Cubic SrTeF6 from first principles

SrTeF6 was built from CaTeF6 (Fm-3m; itself a constructed crystal) by replacing Ca by Sr.

VASP relaxed the cell in HSE06, with PBE PAW potentials (F, Sr_sv, Te_GW), a 520 eV cutoff, Gaussian smearing of 0.02 eV, 25% exact exchange screened at 0.2 1/Å, and energies, forces and stresses corrected to twice the k-points along each axis by r2SCAN's change. A copy was also relaxed with r2SCAN (VASP) and the machine-learned potential SevenNet-0.

Computing times, on virtual CPUs of a shared Intel Xeon server
Method | k-points | One run
HSE06 (VASP) | 4×4×4 | 7.7 min on 8 CPUs
r2SCAN (VASP) | 5×5×5 | 4 min on 1 CPU
DD-r2SCANH (VASP) | 3×3×3 | 7.3 min on 1 CPU
HSE06+BSE (VASP) | 6×6×6 | 21 min on 16 CPUs
SevenNet-0 | n/a | under 1 s on 1 CPU
One run is the wall time to compute the 8-atom cell from scratch, at fixed geometry with those k-points, plus any analysis of its bands, orbitals and charges, which differs between methods. One run of DD-r2SCANH (VASP) leaves out the run for its permittivity. Semilocal runs correct the energies, forces and stresses of HSE06 (VASP) for a coarse k-mesh, and a single run's time leaves them out. The time of a method with +BSE in its name includes its semilocal bands and screening, but not the run whose gap it borrows.

Spin-orbit coupling is left out of the properties listed below, though the crystal holds Te.

The crystal is cubic (Fm-3m). Its primitive cell in extended XYZ format, in Å:
8
Lattice="0 4.4933 4.4933 4.4933 0 4.4933 4.4933 4.4933 0" pbc="T T T"
F 2.427 4.493 4.493
F 6.56 4.493 4.493
F 4.493 2.427 4.493
F 4.493 6.56 4.493
F 4.493 4.493 2.427
F 4.493 4.493 6.56
Sr 0 0 0
Te 4.493 4.493 4.493

Band gap (eV): HSE06 gives 5.69, r2SCAN gives 4.83
Formation energy (eV/atom): HSE06 gives −2.826, r2SCAN gives −2.917, SevenNet-0 gives −2.716
Volume per atom (Å³): HSE06 gives 22.68, r2SCAN gives 22.64, SevenNet-0 gives 23.11
Bulk modulus (GPa): SevenNet-0 gives 40

In HSE06 the gap is direct; the valence edge is mainly F p and Te s; the conduction edge is mainly Te p and F p. The hybrid DD-r2SCANH in the program VASP disagrees on the band gap, giving 8.42 eV. Excitons were added by the Bethe-Salpeter equation (HSE06+BSE, in VASP), on PBEsol bands moved rigidly to the gap of HSE06. In tests, such excitons' binding energies lay up to 35% above those of published calculations. The ions are held still. In a polar crystal their screening weakens the real binding, at times severalfold if it is well under 1 eV. The equation's k-mesh and limited bands can put its refractive index 5% off, or 10% near the absorption edge. HSE06's gap is often 1 to 3 eV too narrow in a wide-gap crystal, and about 1 eV in a thin film, which puts the excitons too low by as much, and an index up to 15% too high. In HSE06+BSE, the lowest direct exciton's binding energy is 1.85 eV, the lowest bright exciton's energy is 3.85 eV and the mean refractive index at 589 nm is 1.59. The binding energy counts from the smallest direct gap, and that exciton is bright.

At 0 K, PBEsol in the program VASP finds no imaginary vibration at the zone centre, though r2SCAN finds it unstable, with imaginary vibration at the zone centre (down to 65i cm⁻¹).